Relaxed point defects in I4Cu4AsBi (R3m)

Each is one defect in a periodic cell, named by the atoms that it adds and removes. Nearby atoms may have rearranged, and its site needn't be the most stable one. Unless it was free, the lattice is the bulk crystal's, which may come from another functional.

One I vacancy (As7Bi7Cu28I27, charge +1), loosely relaxed in r2SCAN+rVV10:
69
Lattice="-8.1379 -7.0476 0 2.0345 -10.5714 0 0 -2.3492 19.0369" pbc="T T T"
I -4.091 -14.104 0.006
I -6.136 -10.608 0.009
I -2.049 -10.593 -0.002
I -0.011 -7.073 0.007
I -2.056 -3.549 0.001
I -0.023 -0.03 0.003
Cu -4.098 -9.416 1.241
Cu -6.125 -5.889 1.248
Cu -6.119 -12.954 1.304
Cu -2.044 -12.938 1.273
Cu -0.018 -9.42 1.275
Cu -2.062 -5.905 1.255
Cu -0.032 -2.376 1.284
Cu -6.131 -17.641 2.587
Cu -4.095 -14.114 2.588
Cu -6.131 -10.621 2.583
Cu -2.063 -10.603 2.581
Cu -4.089 -7.075 2.573
Cu -0.008 -7.069 2.59
Cu -2.056 -3.554 2.584
I -2.055 -12.949 3.849
I -4.097 -9.424 3.821
I -0.026 -9.42 3.848
I -6.126 -5.894 3.825
I -2.048 -5.901 3.83
I -6.122 -12.95 3.889
I -0.014 -2.374 3.854
I -4.037 -7.002 7.076
I -6.132 -17.562 7.2
I -2.029 -10.601 7.195
I -1.956 -3.476 7.222
I -3.985 -14.207 7.485
I -5.996 -10.413 7.477
I -0.12 -7.036 7.459
Cu -6.087 -12.876 7.824
Cu -1.908 -12.836 8.526
Cu 0.022 -9.5 8.525
Cu -0.062 -2.261 8.533
Cu -4.003 -16.817 8.587
Cu -3.751 -9.124 8.597
Cu -2.336 -5.705 8.604
Cu -2.459 -15.023 9.618
Cu -1.596 -7.929 9.617
Cu -6.042 -8.689 9.668
Cu -6.059 -17.675 9.885
Cu -1.959 -10.486 9.862
Cu -2.072 -3.494 9.895
Cu -4.046 -7.023 10.031
I -2.023 -12.823 11.128
I 0.11 -9.365 11.131
I -4.093 -16.369 11.189
I -4.046 -9.454 11.204
I -1.944 -5.845 11.201
I -0.011 -2.399 11.151
As -6.081 -15.254 14.2
As -2.029 -15.256 14.21
As -4.071 -11.732 14.181
As 0.014 -11.739 14.2
As -6.092 -8.221 14.206
As -2.023 -8.212 14.197
As 0.011 -4.696 14.187
Bi -6.11 -17.59 15.697
Bi -4.075 -14.074 15.682
Bi 0.006 -14.089 15.68
Bi -6.116 -10.566 15.687
Bi -2.058 -10.578 15.688
Bi -4.075 -7.03 15.69
Bi 0.005 -7.034 15.688
I -4.093 -9.419 19.024

One I vacancy (As7Bi7Cu28I27, charge -1), relaxed in r2SCAN+rVV10:
69
Lattice="-8.1379 -7.0476 0 2.0345 -10.5714 0 0 -2.3492 19.0369" pbc="T T T"
I -1.959 -10.645 0.042
I -6.201 -10.488 0.015
I 0.004 -7.191 0.03
I -4.203 -7.009 0.02
I -4.18 -14.208 0.054
I -1.953 -3.457 0.065
Cu 0.838 -9.843 0.215
Cu -6.895 -6.347 0.234
Cu 0.004 -1.389 0.216
Cu -4.062 -9.425 1.222
Cu -2.051 -5.878 1.247
Cu -2.085 -13.017 1.296
Cu -6.17 -12.89 1.274
Cu -6.119 -17.622 2.219
Cu -4.1 -14.058 2.634
Cu -6.088 -10.616 2.591
Cu -2.131 -10.65 2.617
Cu -4.02 -7.099 2.588
Cu -0.032 -7.003 2.609
Cu -2.111 -3.586 2.655
I 0.009 -9.443 3.529
I -0.027 -2.305 3.549
I -6.158 -5.929 3.55
I -4.089 -9.413 3.842
I -2.075 -12.957 3.902
I -6.133 -12.918 3.875
I -2.057 -5.903 3.866
I -6.074 -17.611 7.293
I -4.049 -14.097 7.306
I -6.079 -10.554 7.297
I -2.005 -10.554 7.289
I -4.06 -7.026 7.305
I 0.029 -7.044 7.3
I -2.01 -3.513 7.294
Cu -4.073 -16.435 8.596
Cu -6.072 -12.895 8.561
Cu -2.013 -12.901 8.553
Cu -4.029 -9.372 8.553
Cu 0.037 -9.397 8.558
Cu -2.001 -5.864 8.552
Cu 0.014 -2.338 8.555
Cu -6.081 -17.621 9.895
Cu -4.041 -14.079 9.9
Cu -2 -10.557 9.889
Cu -6.062 -10.546 9.894
Cu -4.055 -7.021 9.901
Cu 0.034 -7.039 9.896
Cu -2.016 -3.518 9.893
I -6.077 -12.903 11.144
I -2.007 -12.903 11.139
I -4.034 -9.379 11.137
I 0.03 -9.384 11.143
I -2.007 -5.861 11.139
I 0.027 -2.345 11.139
I -4.047 -16.427 11.17
As -2.04 -8.219 14.343
As -6.088 -15.286 14.393
As -1.999 -15.224 14.429
As -0.004 -11.757 14.354
As -4.1 -11.737 14.402
As -6.103 -8.218 14.353
As -0.004 -4.689 14.366
Bi -6.128 -17.651 15.875
Bi -4.096 -14.081 15.914
Bi 0.042 -14.054 15.923
Bi -2.052 -10.554 15.86
Bi -6.159 -10.532 15.896
Bi -4.077 -7.041 15.864
Bi -0.027 -7.044 15.857

One As vacancy (As6Bi7Cu28I28, charge -1), loosely relaxed in r2SCAN+rVV10:
69
Lattice="-8.1379 -7.0476 0 2.0345 -10.5714 0 0 -2.3492 19.0369" pbc="T T T"
I -6.103 -17.614 0.019
I -4.067 -14.099 0.026
I -6.113 -10.574 0.008
I -2.048 -10.592 0.01
I -4.073 -7.052 0.009
I -0.018 -7.061 0.023
I -2.044 -3.525 0.08
Cu -6.103 -12.919 1.271
Cu -2.03 -12.932 1.318
Cu -4.075 -9.403 1.274
Cu -0.016 -9.416 1.283
Cu -6.101 -5.874 1.288
Cu -2.046 -5.875 1.3
Cu -0.01 -2.347 1.296
Cu -6.102 -17.612 2.591
Cu -4.067 -14.111 2.598
Cu -6.117 -10.573 2.585
Cu -2.048 -10.593 2.592
Cu -4.07 -7.06 2.591
Cu -0.011 -7.051 2.587
Cu -2.056 -3.513 2.655
I -6.114 -12.926 3.855
I -2.064 -12.911 3.902
I -4.077 -9.402 3.855
I -0.011 -9.403 3.863
I -6.102 -5.881 3.872
I -2.046 -5.887 3.874
I 0.004 -2.34 3.877
I -4.063 -14.094 7.235
I 0.009 -7.045 7.23
I -2.026 -3.525 7.24
I -6.097 -17.614 7.262
I -6.095 -10.568 7.252
I -2.025 -10.561 7.265
I -4.069 -7.045 7.256
Cu -4.064 -16.43 8.54
Cu -6.089 -12.915 8.51
Cu -2.021 -12.923 8.522
Cu -4.066 -9.384 8.539
Cu 0.008 -9.385 8.535
Cu -2.026 -5.878 8.523
Cu -0.004 -2.347 8.537
Cu -4.053 -14.097 9.829
Cu -6.099 -10.559 9.846
Cu 0.001 -7.04 9.822
Cu -2.015 -3.529 9.833
Cu -6.107 -17.607 9.854
Cu -2.048 -10.565 9.859
Cu -4.064 -7.047 9.852
I -4.069 -16.435 11.109
I -6.094 -12.935 11.07
I -2.013 -12.917 11.078
I -4.078 -9.393 11.106
I 0.009 -9.373 11.092
I -2.033 -5.871 11.081
I 0.009 -2.348 11.096
As -4.089 -11.923 14.115
As 0.111 -11.596 14.127
As 0.092 -4.84 14.072
As -1.905 -15.221 14.211
As -2.066 -8.314 14.187
As -6.213 -8.111 14.323
Bi -4.163 -14.308 15.542
Bi -6.186 -17.146 15.589
Bi 0.235 -14.04 15.583
Bi -2.056 -10.674 15.608
Bi -6.119 -10.648 15.609
Bi -0.189 -7.095 15.736
Bi -4.035 -7.049 15.657

One Cu vacancy (As7Bi7Cu27I28, charge -1), loosely relaxed in r2SCAN+rVV10:
69
Lattice="-8.1379 -7.0476 0 2.0345 -10.5714 0 0 -2.3492 19.0369" pbc="T T T"
I -2.033 -10.596 0.007
I -4.082 -7.066 -0.002
I -2.03 -3.534 0.017
I -0.018 -0.027 0.005
Cu -2.081 -12.969 1.246
Cu -4.119 -9.438 1.237
Cu -0.005 -9.357 1.239
Cu -2.003 -5.92 1.235
Cu -6.111 -5.834 1.225
Cu 0.05 -2.391 1.261
Cu -6.103 -10.543 2.549
Cu -0.037 -7.083 2.532
Cu -6.114 -17.618 2.577
Cu -4.036 -14.139 2.556
Cu -2.052 -10.6 2.581
Cu -4.076 -7.066 2.57
Cu -2.015 -3.53 2.595
I -6.11 -12.935 3.574
I -2.026 -12.938 3.835
I -4.064 -9.403 3.832
I -0.014 -9.416 3.829
I -6.108 -5.9 3.822
I -2.045 -5.886 3.824
I 0.004 -2.349 3.844
I -6.102 -17.611 7.25
I -4.071 -14.084 7.226
I -6.101 -10.562 7.241
I -4.066 -7.038 7.244
I 0.013 -7.037 7.235
I -2.029 -3.519 7.242
I -2.031 -10.563 7.251
Cu -4.065 -16.422 8.52
Cu -6.088 -12.903 8.516
Cu -2.033 -12.924 8.513
Cu -4.071 -9.38 8.526
Cu 0 -9.382 8.528
Cu -2.022 -5.877 8.523
Cu 0.001 -2.339 8.532
Cu -6.099 -17.597 9.838
Cu -4.064 -14.09 9.822
Cu -6.099 -10.552 9.835
Cu -2.044 -10.568 9.84
Cu -4.057 -7.042 9.837
Cu 0.009 -7.037 9.825
Cu -2.022 -3.53 9.829
I -4.057 -16.435 11.091
I -6.095 -12.909 11.087
I -2.027 -12.916 11.084
I -4.063 -9.387 11.1
I 0 -9.385 11.096
I -2.027 -5.866 11.095
I 0.002 -2.335 11.098
As -6.093 -15.27 14.284
As -2.032 -15.275 14.265
As -4.069 -11.754 14.251
As 0.012 -11.741 14.265
As -6.094 -8.213 14.251
As -2.018 -8.227 14.256
As 0.013 -4.706 14.258
Bi -0.013 -14.09 15.747
Bi -6.114 -10.557 15.748
Bi -6.115 -17.623 15.764
Bi -4.066 -14.083 15.772
Bi -2.051 -10.573 15.757
Bi -4.07 -7.042 15.757
Bi -0.02 -7.038 15.767
I -4.104 -16.438 19.021
I -6.11 -12.97 19.019
I 0.01 -9.397 19.002

One Bi vacancy (As7Bi6Cu28I28, charge -1), loosely relaxed in r2SCAN+rVV10:
69
Lattice="-8.1379 -7.0476 0 2.0345 -10.5714 0 0 -2.3492 19.0369" pbc="T T T"
I -4.089 -7.042 0.002
I -2.085 -3.535 0.109
Cu -6.12 -12.919 1.24
Cu -4.095 -9.403 1.243
Cu -0.058 -9.42 1.234
Cu -2.088 -12.914 1.295
Cu -6.126 -5.867 1.262
Cu -2.049 -5.899 1.294
Cu -0.022 -2.342 1.29
Cu -6.125 -17.62 2.567
Cu -4.109 -14.105 2.561
Cu -6.146 -10.571 2.572
Cu -2.069 -10.581 2.552
Cu -0.034 -7.052 2.561
Cu -4.092 -7.049 2.577
Cu -2.083 -3.515 2.668
I -6.144 -12.925 3.829
I -4.1 -9.394 3.831
I -0.029 -9.403 3.826
I -6.132 -5.871 3.847
I -2.103 -12.906 3.88
I -2.062 -5.891 3.873
I -0.022 -2.336 3.873
I -4.055 -14.037 7.24
I -2.021 -10.506 7.249
I -4.066 -6.983 7.242
I 0.012 -6.995 7.243
I -2.025 -3.461 7.227
I -6.097 -17.557 7.258
I -6.099 -10.523 7.265
Cu -4.063 -16.381 8.539
Cu -6.086 -12.875 8.53
Cu -2.015 -12.851 8.523
Cu -4.067 -9.326 8.53
Cu 0.01 -9.333 8.539
Cu -2.021 -5.809 8.517
Cu -0.006 -2.282 8.536
Cu -4.031 -14.034 9.827
Cu -2.046 -10.497 9.844
Cu -4.059 -6.979 9.84
Cu 0.002 -6.997 9.843
Cu -2.01 -3.467 9.822
Cu -6.084 -17.554 9.861
Cu -6.1 -10.512 9.867
I -4.057 -16.359 11.105
I -6.073 -12.894 11.085
I -1.992 -12.851 11.087
I -4.063 -9.325 11.089
I 0.017 -9.344 11.108
I -2.023 -5.802 11.078
I 0 -2.287 11.1
As 0.194 -4.746 14.04
As -3.958 -11.732 14.08
As -2.018 -8.122 14.084
As -1.982 -15.165 14.179
As -6.226 -8.192 14.17
As -6.061 -17.269 14.538
As 0.277 -11.649 14.876
Bi -4.124 -14.081 15.479
Bi -4.107 -6.966 15.535
Bi -6.027 -10.578 15.599
Bi -2.075 -10.4 15.637
Bi -0.16 -6.903 15.708
Bi -1.763 -3.908 15.725
I -4.103 -16.451 19.005
I -6.141 -12.918 19.031
I -2.079 -12.943 18.999
I 2.012 -12.91 19.022
I -0.016 -9.406 19.016

One interstitial I atom (As7Bi7Cu28I29, charge -1), relaxed in r2SCAN+rVV10:
71
Lattice="-8.1379 -7.0476 0 2.0345 -10.5714 0 0 -2.3492 19.0369" pbc="T T T"
I -4.049 -14.073 0.144
I -6.118 -10.557 0.109
I -4.059 -7.039 0.149
I 0.011 -7.054 0.167
I -6.052 -17.582 0.258
I -2.087 -10.524 0.285
I -2.051 -3.585 0.286
Cu -6.092 -12.907 1.378
Cu -2.038 -12.896 1.444
Cu -4.137 -9.363 1.448
Cu 0.006 -9.393 1.444
Cu -6.053 -5.827 1.43
Cu -0.008 -2.343 1.402
Cu -2.029 -5.929 1.472
Cu -4.057 -14.084 2.734
Cu -6.119 -10.57 2.685
Cu -4.078 -7.046 2.747
Cu -6.085 -17.622 2.808
Cu -2.079 -10.561 2.845
Cu -0.016 -7.068 2.751
Cu -2.043 -3.557 2.847
I -6.109 -12.91 3.949
I -2.051 -12.922 4.024
I -4.128 -9.383 4.018
I -0.005 -9.396 4.015
I -2.048 -5.916 4.037
I -6.084 -5.848 4.003
I 0.008 -2.367 3.992
I -6.128 -17.65 7.13
I 0.013 -7.01 7.144
I -4.056 -14.121 7.177
I -6.096 -10.57 7.232
I -2.058 -10.576 7.224
I -4.076 -7.075 7.243
I -2.043 -3.534 7.227
Cu -4.124 -16.476 8.434
Cu -6.067 -12.938 8.447
Cu 0.014 -9.356 8.375
Cu -2.038 -5.899 8.447
Cu -0.007 -2.344 8.445
Cu -2.058 -12.933 8.455
Cu -4.077 -9.411 8.539
Cu -6.153 -17.613 9.714
Cu 0.025 -7.023 9.72
Cu -4.092 -14.151 9.764
Cu -6.077 -10.599 9.822
Cu -2.068 -10.566 9.815
Cu -4.126 -7.106 9.832
Cu -2.052 -3.555 9.818
I -0.016 -9.358 10.934
I -4.139 -16.495 10.986
I -6.084 -12.957 11.003
I -2.073 -12.928 11.018
I -2.044 -5.926 11.013
I 0.009 -2.341 11.003
I -4.075 -9.423 11.11
Bi -1.982 -3.544 13.815
As -2.536 -15.446 13.89
As 0.051 -11.191 13.914
As 0.542 -4.991 14.06
As -6.085 -8.311 14.202
As -2 -8.178 14.329
As -3.952 -11.678 14.43
As -6.118 -15.283 14.461
Bi -4.161 -6.954 15.644
Bi -6.121 -17.756 15.721
Bi -3.952 -14.11 15.788
Bi -6.104 -10.549 15.798
Bi -1.822 -10.547 15.798
Bi -0.028 -6.998 15.852
I -0.048 -14.116 16.685

One interstitial As atom (As8Bi7Cu28I28, charge +1), relaxed in r2SCAN+rVV10:
71
Lattice="-8.1379 -7.0476 0 2.0345 -10.5714 0 0 -2.3492 19.0369" pbc="T T T"
I -4.062 -14.068 0.019
I -6.16 -10.565 0.012
I -6.036 -17.57 0.092
I -2.138 -10.516 0.093
I -4.086 -7.044 0.097
I -2.054 -3.57 0.068
Cu -6.114 -12.91 1.275
Cu -2.039 -12.9 1.299
Cu -0.011 -9.416 1.291
Cu -2.011 -5.944 1.314
Cu -0.023 -2.331 1.305
Cu -4.21 -9.371 1.36
Cu -6.044 -5.8 1.372
Cu -4.079 -14.078 2.628
Cu -6.146 -10.574 2.628
Cu -0.001 -7.059 2.573
Cu -6.089 -17.612 2.679
Cu -2.061 -10.565 2.675
Cu -4.08 -7.057 2.675
Cu -2.032 -3.533 2.655
I -6.126 -12.926 3.84
I -2.04 -12.922 3.869
I -4.104 -9.409 3.907
I -0.013 -9.385 3.86
I -2.022 -5.885 3.872
I -6.106 -5.847 3.919
I -0.012 -2.34 3.881
I -2.022 -3.538 7.111
I -6.084 -17.618 7.169
I -4.069 -14.095 7.165
I -6.09 -10.597 7.151
I -2.015 -10.576 7.159
I -4.082 -7.064 7.154
I 0.013 -7.075 7.152
Cu -2.034 -5.89 8.344
Cu -4.06 -16.427 8.437
Cu -6.107 -12.938 8.434
Cu -2.01 -12.943 8.358
Cu -4.053 -9.407 8.412
Cu 0.019 -9.416 8.434
Cu 0.009 -2.354 8.354
Cu -6.069 -17.582 9.745
Cu -4.1 -14.092 9.741
Cu -6.084 -10.595 9.724
Cu -2.03 -10.56 9.735
Cu -4.106 -7.075 9.725
Cu 0.023 -7.109 9.727
Cu -2.013 -3.535 9.68
I -2.033 -12.927 10.943
I -2.03 -5.911 10.921
I 0.022 -2.348 10.938
I -4.043 -16.419 11.018
I -6.137 -12.927 11.011
I -4.069 -9.409 10.987
I 0.015 -9.433 11.016
As -1.992 -3.625 13.339
As -4.111 -11.763 13.85
As -2.008 -8.255 13.894
As -5.999 -8.125 13.933
As -6.118 -15.272 14.059
As 0.07 -11.966 14.693
As -1.834 -15.132 14.836
As -0.262 -4.548 14.85
Bi -2.372 -10.468 15.521
Bi -5.792 -10.346 15.549
Bi -5.811 -17.566 15.626
Bi -4.284 -13.888 15.619
Bi -0.103 -7.259 15.62
Bi -3.967 -7.455 15.666
Bi -0.053 -13.982 16.613
I -0.002 -9.427 19.011

One interstitial As atom (As8Bi7Cu28I28, charge +3), loosely relaxed in r2SCAN+rVV10:
71
Lattice="-8.1379 -7.0476 0 2.0345 -10.5714 0 0 -2.3492 19.0369" pbc="T T T"
Cu -6.072 -12.928 1.147
Cu -2.026 -12.913 1.139
Cu -4.049 -9.377 1.127
Cu -0.005 -9.401 1.124
Cu -6.115 -5.888 1.119
Cu 0.013 -2.36 1.114
Cu -2.004 -5.86 1.179
Cu -6.128 -17.632 2.447
Cu -4.065 -14.096 2.479
Cu -6.102 -10.581 2.475
Cu -2.047 -10.586 2.479
Cu -4.061 -7.027 2.486
Cu -0.008 -7.041 2.518
Cu -2.043 -3.534 2.475
I -6.099 -12.917 3.718
I -2.031 -12.927 3.713
I -4.078 -9.382 3.692
I -0.011 -9.405 3.696
I -6.125 -5.886 3.687
I -2.041 -5.863 3.749
I -0.009 -2.35 3.685
I -6.114 -10.527 7.148
I -6.164 -17.614 7.152
I -2.133 -10.54 7.195
I -0.115 -6.999 7.248
I -4.103 -6.932 7.484
I -4.124 -14.129 7.578
I -2.118 -3.556 7.658
Cu -6.243 -12.799 8.419
Cu -0.077 -9.395 8.39
Cu 0.078 -2.347 8.439
Cu -4.195 -9.357 8.51
Cu -2.162 -12.748 8.596
Cu -4.289 -16.526 8.687
Cu -1.973 -5.929 8.872
Cu 1.734 -10.751 9.683
Cu -6.127 -10.565 9.774
Cu -2.188 -10.39 9.755
Cu 0.264 -7.193 9.772
Cu -4.292 -7.064 9.991
Cu -3.77 -14.228 10.292
Cu -2.153 -3.7 10.296
I -5.942 -12.882 11.013
I -0.114 -9.471 11.028
I -4.159 -9.329 11.143
I 0.021 -2.37 11.08
I -1.981 -12.593 11.195
I -4.687 -16.489 11.273
As -3.925 -5.165 11.351
I -1.293 -5.955 11.498
As -1.959 -15.32 13.967
As -6.19 -15.211 14.242
As 0.09 -11.712 14.225
As -4.06 -11.655 14.282
As -6.061 -8.261 14.271
As -1.894 -8.233 14.259
As 0.198 -4.648 14.385
Bi -4.006 -14.118 15.531
Bi 0.032 -14.084 15.566
Bi -4.015 -7.006 15.593
Bi -6.063 -17.571 15.732
Bi -1.968 -10.58 15.761
Bi -6.004 -10.498 15.913
Bi 0.012 -6.986 15.863
I -4.055 -16.452 18.915
I -6.073 -12.925 18.899
I -2.033 -12.923 18.907
I -4.037 -9.366 18.921
I 0.016 -9.39 18.947
I -2.03 -5.878 18.918
I -0.017 -2.36 18.869

One interstitial As atom (As8Bi7Cu28I28, charge -1), loosely relaxed in r2SCAN+rVV10:
71
Lattice="-8.1379 -7.0476 0 2.0345 -10.5714 0 0 -2.3492 19.0369" pbc="T T T"
I -6.307 -10.517 0.048
I -0.133 -7.058 0.036
I -2.253 -10.477 0.149
I -4.203 -6.912 0.117
I -2.157 -3.402 0.12
I -4.199 -14.06 0.154
As 1.8 -10.429 1.23
Cu -6.318 -12.836 1.289
Cu -2.084 -5.779 1.297
Cu -2.186 -12.829 1.384
Cu -4.452 -9.199 1.375
Cu -0.245 -9.332 1.461
Cu -6.336 -5.752 1.544
Cu -0.275 -2.189 1.516
Cu -6.327 -10.491 2.662
Cu -6.693 -7.919 2.69
Cu -0.118 -7.041 2.664
Cu -2.132 -3.502 2.735
Cu -4.118 -14.085 2.761
Cu -2.08 -10.538 2.756
Cu -4.302 -7.013 2.751
I -6.201 -12.898 3.861
I -4.192 -9.415 3.938
I -2.159 -5.867 3.874
I -2.108 -12.866 3.972
I -0.159 -9.303 4.052
I -4.058 -16.315 4.225
I -0.136 -2.506 4.191
I -6.117 -17.618 7.246
I 0.009 -7.024 7.24
I -4.068 -14.074 7.252
I -2.035 -10.558 7.262
I -6.104 -10.541 7.256
I -4.069 -7.042 7.254
I -2.042 -3.53 7.265
Cu -4.082 -16.428 8.492
Cu -6.093 -12.892 8.511
Cu -2.029 -12.913 8.521
Cu -4.068 -9.378 8.528
Cu 0.003 -9.365 8.515
Cu -2.027 -5.88 8.525
Cu -0.016 -2.337 8.528
Cu -6.093 -17.597 9.832
Cu -4.035 -14.087 9.846
Cu -6.092 -10.557 9.847
Cu -4.052 -7.046 9.845
Cu 0.025 -7.026 9.825
Cu -2.042 -10.571 9.85
Cu -2.002 -3.545 9.856
I -4.058 -16.439 11.061
I -6.078 -12.903 11.076
I -1.992 -12.924 11.083
I -4.051 -9.389 11.1
I 0.008 -9.383 11.079
I -2.012 -5.882 11.094
I 0.018 -2.332 11.096
As -3.893 -11.803 13.904
As -2.083 -15.362 13.968
As -6.107 -15.162 13.954
As -0.005 -4.719 14.046
As 0.039 -11.728 14.101
As -6.06 -8.21 14.084
As -2.019 -8.22 14.15
Bi -5.961 -10.678 15.423
Bi -6.08 -17.482 15.527
Bi -0.092 -14.15 15.517
Bi -4.062 -14.087 15.48
Bi -2.043 -10.606 15.594
Bi -4.087 -7.025 15.624
Bi 0.034 -7.027 15.595
I -7.965 -9.449 17.721

One interstitial As atom (As8Bi7Cu28I28, charge -3), loosely relaxed in r2SCAN+rVV10:
71
Lattice="-8.1379 -7.0476 0 2.0345 -10.5714 0 0 -2.3492 19.0369" pbc="T T T"
I 1.763 -10.235 0.031
I -0.533 -6.916 0.175
I -2.078 -10.962 0.295
Cu -6.092 -5.772 0.542
Cu 0.32 -2.103 0.708
Cu -6.406 -12.906 0.823
Cu -5.334 -8.3 0.909
As -3.986 -4.7 1.016
Cu -0.376 -9.246 1.357
Cu -2.163 -13.016 1.866
Cu -2.191 -5.991 1.972
Cu -6.064 -10.367 2.277
Cu -7.029 -7.277 2.376
Cu -4.598 -6.51 2.485
Cu -3.788 -14.772 2.58
Cu 0.138 -6.924 2.696
Cu -1.894 -10.648 2.85
I -5.605 -12.904 3.28
I -3.995 -9.016 3.304
I -0.095 -2.373 3.316
Cu -3.415 -4.333 3.352
I 0.105 -9.273 3.89
I -1.464 -5.717 4.442
I -4.265 -16.516 4.51
I -1.828 -12.618 4.508
I -6.045 -10.592 7.273
I -3.994 -7.074 7.331
I -4.027 -14.095 7.367
I 0.112 -7.112 7.434
I -6.102 -17.681 7.495
I -1.987 -10.519 7.465
I -1.977 -3.536 7.463
Cu -3.991 -16.461 8.598
Cu -6.023 -12.897 8.628
Cu -2.009 -12.913 8.64
Cu -4.063 -9.383 8.63
Cu -1.963 -5.934 8.625
Cu 0.046 -9.416 8.746
Cu 0.09 -2.425 8.669
Cu -4.032 -14.114 9.935
Cu -6.035 -10.602 9.897
Cu -4.025 -7.085 9.917
Cu -1.977 -10.603 10.046
Cu 0.059 -7.092 10.007
Cu -1.978 -3.545 10.023
Cu -6.117 -17.673 10.089
I -4.02 -16.475 11.161
I -2.019 -12.975 11.196
I -6.054 -12.934 11.186
I -4.045 -9.419 11.189
I -2.011 -5.922 11.183
I 0.096 -2.425 11.223
I 0.021 -9.399 11.297
As 0.036 -11.851 13.764
As -6.022 -15.305 14.044
As -4.079 -11.742 14.046
As -0.056 -4.827 14.065
As -1.97 -15.335 14.172
As -6.03 -8.216 14.192
As -2.052 -8.231 14.239
Bi -6.228 -17.693 15.45
Bi 0.041 -14.028 15.538
Bi -6.174 -10.654 15.546
Bi -1.933 -10.734 15.451
Bi -4.055 -14.067 15.562
Bi 0.073 -7.129 15.622
Bi -4.063 -7.039 15.823
I -4.004 -9.814 17.934
I -4.627 -16.382 18.254
I -1.556 -5.61 18.286
I -5.914 -12.95 18.701

One interstitial As atom (As8Bi7Cu28I28, charge +2, atomic moments summing to 0.8 μB), loosely relaxed in r2SCAN+rVV10:
71
Lattice="-8.1379 -7.0476 0 2.0345 -10.5714 0 0 -2.3492 19.0369" pbc="T T T"
Cu -6.105 -5.889 1.139
Cu 0.006 -2.358 1.126
Cu -6.084 -12.923 1.199
Cu -2.03 -12.932 1.2
Cu -4.042 -9.395 1.165
Cu -0.008 -9.409 1.182
Cu -2.005 -5.877 1.211
Cu -6.111 -17.623 2.485
Cu -4.067 -14.105 2.502
Cu -6.092 -10.581 2.494
Cu -2.04 -10.606 2.503
Cu -4.057 -7.052 2.512
Cu -0.003 -7.044 2.547
Cu -2.046 -3.549 2.498
I -4.062 -9.395 3.741
I -0.006 -9.412 3.748
I -6.113 -5.886 3.721
I 0 -2.354 3.703
I -6.092 -12.922 3.767
I -2.038 -12.937 3.771
I -2.043 -5.875 3.786
I -6.134 -17.552 7.104
I -6.1 -10.484 7.093
I -2.141 -10.569 7.238
I -0.105 -6.973 7.168
I -4.054 -6.91 7.528
I -4.07 -14.105 7.552
I -2.077 -3.517 7.599
Cu -6.216 -12.777 8.325
Cu -0.072 -9.36 8.327
Cu 0.118 -2.243 8.387
Cu -4.203 -9.363 8.52
Cu -4.264 -16.487 8.687
Cu -2.106 -12.811 8.715
Cu -1.916 -5.874 8.887
Cu 1.72 -10.672 9.656
Cu -6.187 -10.552 9.717
Cu 0.3 -7.156 9.683
Cu -2.26 -10.413 9.786
Cu -4.393 -7.163 10.005
Cu -2.388 -3.626 10.193
Cu -3.631 -14.323 10.273
I -5.896 -12.892 10.912
I -0.17 -9.396 10.949
I -0.083 -2.344 10.985
I -4.256 -9.385 11.171
I -4.686 -16.5 11.258
I -2.062 -12.525 11.339
As -3.806 -5.297 11.317
I -1.192 -5.917 11.462
As -1.954 -15.364 13.894
As -6.181 -15.226 14.221
As 0.079 -11.685 14.186
As -4.072 -11.647 14.291
As -6.074 -8.27 14.274
As -1.919 -8.257 14.252
As 0.225 -4.655 14.338
Bi -3.999 -14.131 15.455
Bi 0.008 -14.093 15.51
Bi -4.015 -7.013 15.57
Bi -6.074 -17.573 15.725
Bi -1.973 -10.588 15.768
Bi 0.007 -7.01 15.846
Bi -6.016 -10.499 15.938
I -4.06 -16.446 18.948
I -6.072 -12.935 18.93
I -2.03 -12.94 18.943
I -0.018 -2.36 18.916
I -4.038 -9.382 18.953
I 0.016 -9.4 18.987
I -2.039 -5.884 18.955

One interstitial Cu atom (As7Bi7Cu29I28, charge +1), loosely relaxed in r2SCAN+rVV10:
71
Lattice="-8.1379 -7.0476 0 2.0345 -10.5714 0 0 -2.3492 19.0369" pbc="T T T"
I -2.055 -10.583 0.007
I -2.04 -3.54 0.002
I 0.001 -0.007 0.001
Cu -6.126 -12.937 1.212
Cu -2.039 -12.943 1.264
Cu -4.113 -9.4 1.261
Cu -0.008 -9.412 1.253
Cu -6.087 -5.873 1.27
Cu -2.042 -5.903 1.267
Cu -0.018 -2.344 1.282
Cu -6.116 -17.622 2.589
Cu -4.081 -14.118 2.573
Cu -6.125 -10.584 2.564
Cu -2.052 -10.596 2.598
Cu -4.076 -7.069 2.58
Cu -0.016 -7.065 2.564
Cu -2.03 -3.541 2.588
I -6.115 -12.937 3.791
I -2.049 -12.946 3.827
I -4.087 -9.413 3.825
I -0.014 -9.402 3.825
I -6.111 -5.887 3.834
I -2.042 -5.896 3.826
I -0.001 -2.356 3.843
I -6.092 -17.59 7.242
I -4.066 -14.084 7.235
I -2.031 -10.562 7.235
I -6.103 -10.546 7.234
I -4.067 -7.02 7.236
I -0.006 -7.034 7.245
I -2.028 -3.499 7.445
Cu -4.062 -16.423 8.515
Cu -6.09 -12.898 8.499
Cu -2.088 -12.877 8.541
Cu -4.06 -9.373 8.494
Cu -0.002 -9.39 8.513
Cu 0.056 -2.293 8.538
Cu -2.038 -5.885 8.55
Cu -6.08 -17.541 9.815
Cu -4.111 -14.095 9.817
Cu -6.064 -10.583 9.811
Cu -2.033 -10.516 9.814
Cu -4.102 -7.05 9.813
Cu 0.032 -7.074 9.815
Cu -2.006 -3.52 10.122
I -4.046 -16.416 11.099
I -6.117 -12.906 11.084
I -2.105 -12.866 11.106
I -4.061 -9.383 11.073
I 0.008 -9.401 11.095
I -2.028 -5.957 11.127
I 0.095 -2.276 11.113
Cu -1.996 -3.561 12.906
As -6.092 -15.28 14.087
As -4.108 -11.752 14.106
As -2.016 -8.273 14.129
As 0.019 -11.93 14.218
As -6.046 -8.209 14.154
As -0.122 -4.627 14.243
As -1.878 -15.19 14.267
Bi -6.1 -17.625 15.602
Bi -4.1 -14.087 15.629
Bi -2.08 -10.628 15.626
Bi 0.003 -7.086 15.617
Bi -6.12 -10.538 15.658
Bi -4.013 -7.057 15.653
Bi 0.011 -14.078 15.993
I -4.075 -16.456 19.011
I -6.131 -12.924 19.01
I -4.075 -9.41 19.012
I -0.017 -9.42 19.004
